Relaxed structures from a DFT study of these cases:
- rutile TiO2 with 1 Ba for Ti and 1 O vacancy in 8 formula units; lowest arrangement found, stress-free
- anatase TiO2 with 1 Ba for Ti and 1 O vacancy in 8 formula units; lowest arrangement found, stress-free
- α-PbO2-type TiO2 with 1 Ba for Ti and 1 O vacancy in 8 formula units; lowest arrangement found, stress-free
- brookite TiO2 with 1 Ba for Ti and 1 O vacancy in 8 formula units; lowest arrangement found, stress-free

They can include metastable forms, forms that only their symmetry keeps from distorting, and reference structures, such as a clean host or a free molecule. Many lattices were held, and may come from another functional. Learned potentials proposed many of the starting structures, and made any amorphous part.

A crystal, started in the rutile structure (1 Ba, 15 O and 7 Ti atoms), loosely relaxed in PBEsol with the lattice free:
23
Lattice="4.5211 4.4818 -0.3252 4.7625 -4.7258 -0.6874 -3.989 -0.1147 -6.4282" pbc="T T T"
Ti 4.785 0.224 -7.001
O 1.886 -3.399 -6.855
O 3.418 -1.282 -6.885
O 1.695 1.171 -6.866
O 1.252 -1.2 -5.488
O 4.121 0.868 -5.457
Ti 2.9 -2.612 -5.447
Ti 2.391 1.947 -5.152
O 1.115 3.513 -5.152
O -0.52 0.957 -4.837
Ti 5.416 -0.355 -4.288
Ti 0.47 -0.438 -4.066
O 3.464 3.034 -4.136
O 3.71 -1.375 -4.023
O 1.971 -3.292 -3.928
O 1.814 1.034 -3.801
O 6.001 -0.937 -2.694
Ti 2.845 -1.873 -2.462
O 1.173 -1.126 -2.415
O 3.461 -3.442 -1.69
Ba 3.153 1.905 -1.704
O 3.783 -0.678 -1.372
Ti 5.596 -0.461 -0.852

A crystal, started in the rutile structure (BaTi7O15), relaxed in PBEsol with the lattice free:
{"group": "Cm", "cell": {"a": 14.056, "b": 6.313, "c": 7.88, "beta": 122.09}, "sites": [["Ba", "2a", 0.2595, 0.5, 0.6738], ["O", "2a", 0.0155, 0, 0.3324], ["O", "2a", 0.2371, 0.5, 0.3419], ["O", "2a", 0.2411, 0, 0.922], ["O", "2a", 0.2505, 0, 0.6174], ["O", "2a", 0.2553, 0.5, 0.0412], ["O", "2a", 0.4702, 0.5, 0.6219], ["O", "2a", 0.4894, 0, 0.8025], ["O", "4b", 0.0891, 0.297, 0.611], ["O", "4b", 0.1307, 0.1922, 0.1128], ["O", "4b", 0.3662, 0.1874, 0.3447], ["O", "4b", 0.4165, 0.2724, 0.9686], ["Ti", "2a", 0.0161, 0, 0.1042], ["Ti", "2a", 0.1113, 0, 0.6358], ["Ti", "2a", 0.1416, 0.5, 0.0658], ["Ti", "2a", 0.2487, 0, 0.1608], ["Ti", "2a", 0.3689, 0, 0.8658], ["Ti", "2a", 0.3718, 0.5, 0.3552], ["Ti", "2a", 0.4828, 0, 0.5593]]}

A crystal, started in the rutile structure (BaTi7O15), relaxed in r2SCAN+rVV10 with the lattice free:
{"group": "Cm", "cell": {"a": 14.065, "b": 6.314, "c": 7.842, "beta": 121.78}, "sites": [["Ba", "2a", 0.2606, 0.5, 0.6753], ["O", "2a", 0.0155, 0, 0.3328], ["O", "2a", 0.2369, 0.5, 0.3411], ["O", "2a", 0.2406, 0, 0.9219], ["O", "2a", 0.2507, 0, 0.6166], ["O", "2a", 0.2547, 0.5, 0.039], ["O", "2a", 0.4693, 0.5, 0.623], ["O", "2a", 0.489, 0, 0.8012], ["O", "4b", 0.0892, 0.2966, 0.6113], ["O", "4b", 0.1305, 0.1922, 0.1119], ["O", "4b", 0.3664, 0.1878, 0.3438], ["O", "4b", 0.4171, 0.2705, 0.9721], ["Ti", "2a", 0.0163, 0, 0.104], ["Ti", "2a", 0.111, 0, 0.6356], ["Ti", "2a", 0.1413, 0.5, 0.0648], ["Ti", "2a", 0.2488, 0, 0.1617], ["Ti", "2a", 0.3692, 0, 0.8659], ["Ti", "2a", 0.3716, 0.5, 0.3553], ["Ti", "2a", 0.483, 0, 0.5578]]}

A crystal, started in the rutile structure (BaTi7O15), relaxed in LDA with the lattice free:
{"group": "Cm", "cell": {"a": 13.902, "b": 6.264, "c": 7.78, "beta": 121.82}, "sites": [["Ba", "2a", 0.26, 0.5, 0.6744], ["O", "2a", 0.0151, 0, 0.3334], ["O", "2a", 0.2364, 0.5, 0.3409], ["O", "2a", 0.2413, 0, 0.9218], ["O", "2a", 0.2502, 0, 0.6153], ["O", "2a", 0.2569, 0.5, 0.0409], ["O", "2a", 0.4698, 0.5, 0.6237], ["O", "2a", 0.4897, 0, 0.8037], ["O", "4b", 0.0891, 0.297, 0.611], ["O", "4b", 0.1306, 0.1928, 0.1122], ["O", "4b", 0.3662, 0.1878, 0.3451], ["O", "4b", 0.4163, 0.2724, 0.969], ["Ti", "2a", 0.016, 0, 0.1036], ["Ti", "2a", 0.1115, 0, 0.6364], ["Ti", "2a", 0.1416, 0.5, 0.0645], ["Ti", "2a", 0.2488, 0, 0.1617], ["Ti", "2a", 0.3686, 0, 0.8656], ["Ti", "2a", 0.3721, 0.5, 0.3549], ["Ti", "2a", 0.4824, 0, 0.5588]]}

A crystal, started in the columbite structure (1 Ba, 15 O and 7 Ti atoms), relaxed in PBEsol with the lattice free:
23
Lattice="0.0064 0.0589 5.0597 4.6328 5.5243 0.0718 -4.5788 5.4797 0.0597" pbc="T T T"
O -1.297 2.086 0.634
O -1.086 4.696 0.587
O 3.547 4.827 0.616
Ti -0.164 0.844 1.338
Ba -0.483 7.113 1.284
Ti 1.998 4.07 1.495
Ti -2.253 3.678 1.584
O 1.313 2.193 2.043
O -3.543 4.907 2.348
O 0.89 5.06 2.344
O 1.457 7.794 2.526
O -1.177 3.595 3.147
O 3.635 6.287 3.124
O -1.345 9.076 3.106
O -1.203 6.452 3.725
Ti -2.713 7.477 3.825
Ti 0.027 10.099 3.989
Ti -0.122 4.843 4.077
Ti 2.311 7.396 4.067
O 1.242 6.108 4.735
O -3.643 6.206 4.836
O 1.302 3.47 4.854
O 1.156 8.932 4.96

A crystal, started in the columbite structure (1 Ba, 15 O and 7 Ti atoms), loosely relaxed in r2SCAN+rVV10 with the lattice free:
23
Lattice="0.0018 0.0637 5.066 4.6253 5.5254 0.0729 -4.578 5.4862 0.069" pbc="T T T"
O -1.294 2.086 0.635
O -1.089 4.698 0.593
O 3.548 4.828 0.623
Ti -0.157 0.854 1.34
Ba -0.51 7.134 1.277
Ti 1.984 4.091 1.49
Ti -2.256 3.681 1.584
O 1.291 2.21 2.057
O -3.531 4.921 2.363
O 0.892 5.076 2.356
O 1.439 7.805 2.541
O 3.626 6.28 3.132
O -1.35 9.08 3.129
O -1.174 3.586 3.155
O -1.211 6.451 3.72
Ti -2.716 7.492 3.839
Ti 0.021 10.109 4
Ti -0.14 4.849 4.08
Ti 2.301 7.389 4.072
O 1.239 6.104 4.759
O 1.289 3.472 4.862
O -3.635 6.219 4.861
O 1.15 8.941 4.975

A crystal, started in the columbite structure (1 Ba, 15 O and 7 Ti atoms), loosely relaxed in LDA with the lattice free:
23
Lattice="0.1196 0.1013 5.0576 4.6353 5.4274 0.2227 -4.613 5.4125 0.004" pbc="T T T"
O -1.275 2.009 0.667
O -1.037 4.679 0.652
Ti 1.75 4.559 0.931
O 3.573 4.726 0.873
Ba -0.555 7.199 1.283
Ti -0.024 0.903 1.395
Ti -2.249 3.614 1.424
O 1.368 2.108 2.12
O -3.543 4.772 2.291
O 0.997 4.976 2.47
O 1.473 7.614 2.686
O -1.168 3.472 3.132
O 3.736 6.135 3.36
O -1.204 6.248 3.61
Ti -2.635 7.462 3.792
O -1.095 8.716 3.774
Ti -0.167 4.793 3.918
Ti 2.482 7.393 4.099
Ti 0.127 9.979 4.123
O 1.154 3.447 4.782
O 1.338 6.03 4.923
O -3.521 6.173 4.854
O 1.382 8.848 5.135

A crystal, started in the brookite structure (1 Ba, 15 O and 7 Ti atoms), relaxed in PBEsol with the lattice free:
23
Lattice="0.1152 0.2 5.3219 0.0464 5.556 0.2116 -9.6588 -0.0788 -0.2061" pbc="T T T"
O -7.509 1.896 0.178
Ti -3.621 2.221 0.411
O -5.076 3.291 0.727
O -0.089 0.906 1.073
Ti -1.175 5.139 1.061
Ba -5.871 0.009 1.366
O -0.087 3.739 1.907
Ti -8.38 2.333 1.953
O -3.586 1.433 2.065
O -2.137 4.859 2.718
O -7.786 0.734 2.779
O -7.042 3.224 2.799
Ti -3.517 0.354 3.576
Ti -0.907 3.752 3.737
O -4.75 4.649 3.749
O 0.081 2.196 3.81
O -4.675 1.71 4.417
Ti -8.403 0.763 4.478
Ti -6.117 3.448 4.514
O -0.048 5.001 4.686
O -2.494 0.675 5.115
O -7.159 4.834 5.077
O -2.134 3.52 5.16

A crystal, started in the brookite structure (1 Ba, 15 O and 7 Ti atoms), loosely relaxed in r2SCAN+rVV10 with the lattice free:
23
Lattice="0.0975 0.162 5.3088 0.0312 5.5238 0.1728 -9.6445 -0.0517 -0.1742" pbc="T T T"
O -7.514 1.906 0.177
Ti -3.608 2.26 0.441
O -5.08 3.278 0.761
Ti -1.206 5.088 1.021
O -0.106 0.899 1.06
Ba -5.835 0.062 1.387
Ti -8.411 2.296 1.932
O -0.091 3.717 1.878
O -3.474 1.5 2.106
O -2.193 4.777 2.66
O -7.808 0.696 2.772
O -7.053 3.172 2.8
Ti -3.507 0.359 3.58
Ti -0.951 3.667 3.681
O -4.762 4.607 3.748
O 0.02 2.123 3.763
O -4.695 1.703 4.402
Ti -8.4 0.708 4.474
Ti -6.117 3.403 4.476
O -0.092 4.916 4.628
O -2.512 0.678 5.11
O -7.178 4.793 5.067
O -2.158 3.524 5.166

A crystal, started in the brookite structure (1 Ba, 15 O and 7 Ti atoms), loosely relaxed in LDA with the lattice free:
23
Lattice="0.1035 0.1664 5.2551 0.0352 5.4635 0.1775 -9.578 -0.0581 -0.1842" pbc="T T T"
O -7.442 1.882 0.174
Ti -3.589 2.237 0.432
O -5.046 3.251 0.755
O -0.081 0.895 1.048
Ti -1.193 5.035 1.006
Ba -5.807 0.045 1.369
Ti -8.352 2.257 1.901
O -0.097 3.669 1.856
O -3.5 1.455 2.073
O -2.165 4.745 2.637
O -7.756 0.676 2.726
O -6.988 3.13 2.766
Ti -3.477 0.345 3.544
Ti -0.932 3.638 3.65
O 0.037 2.107 3.736
O -4.723 4.551 3.707
Ti -8.325 0.702 4.434
O -4.664 1.688 4.36
Ti -6.061 3.342 4.421
O -0.071 4.872 4.587
O -7.116 4.742 5.005
O -2.474 0.7 5.057
O -2.139 3.518 5.121
